LiCd2InS4 (I-42m)

LiCd2InS4 was built from CuCd2InS4 (I-42m; itself a constructed crystal) by replacing Cu by Li.

Our DFT code relaxed the cell in HSE06, with our DFT code's soft PAW datasets, plane waves to 420 eV, Gaussian smearing of 0.02 eV. That geometry also served for SCAN (GPAW). A copy was also relaxed with r2SCAN (our DFT code) and the machine-learned potential SevenNet-0.

Computing times, on virtual CPUs of a shared AMD EPYC server
Method | k-points | One run
HSE06 (our DFT code) | 6×6×6 | 87 s on 6 CPUs
r2SCAN (our DFT code) | 6×6×6 | 72 s on 1 CPU
SCAN (GPAW) | 6×6×6 | not given
HISS (our DFT code) | 3×3×3 | 68 s on 1 CPU
SevenNet-0 | n/a | under 1 s on 1 CPU
One run is the wall time to compute the 8-atom cell from scratch, at fixed geometry with those k-points, plus any analysis of its bands, orbitals and charges, which differs between methods. Semilocal runs correct the energies, forces and stresses of HISS (our DFT code) for a coarse k-mesh, and a single run's time leaves them out.

The formation energy's elemental references include the S8 molecule.

data_LiCd2InS4
_symmetry_space_group_name_H-M 'I-42m'
_symmetry_Int_Tables_number 121
_cell_length_a 5.809
_cell_length_b 5.809
_cell_length_c 11.469
_cell_angle_alpha 90
_cell_angle_beta 90
_cell_angle_gamma 90
loop_
_atom_site_label
_atom_site_fract_x
_atom_site_fract_y
_atom_site_fract_z
S1 0.2509 0.2509 0.3809
Li1 0 0 0
Cd1 0 0.5 0.25
In1 0 0 0.5

Li has 4 S at 2.46 Å; Cd has 4 S at 2.54 Å; In has 4 S at 2.47 Å.

Property | Method and value
Band gap (eV) | HSE06 gives 2.71, r2SCAN gives 2.15, SCAN gives 2.06
Formation energy (eV/atom) | HSE06 gives −0.931, r2SCAN gives −0.989, SevenNet-0 gives −0.797
Volume per atom (Å³) | HSE06 gives 24.19, r2SCAN gives 24.12, SevenNet-0 gives 24.80
Bulk modulus (GPa) | SevenNet-0 gives 42
Harmonic-mean electron mass (m_e) | r2SCAN gives 0.228
Harmonic-mean hole mass (m_e) | r2SCAN gives 0.50
Shear modulus (GPa) | SevenNet-0 gives 16
Debye temperature from elasticity (K) | SevenNet-0 gives 227
Highest TO phonon at Γ (cm⁻¹) | HSE06 gives 341, r2SCAN gives 351, SevenNet-0 gives 290

In HSE06 the gap is direct.

At 0 K, HSE06 finds no imaginary vibration at the zone centre.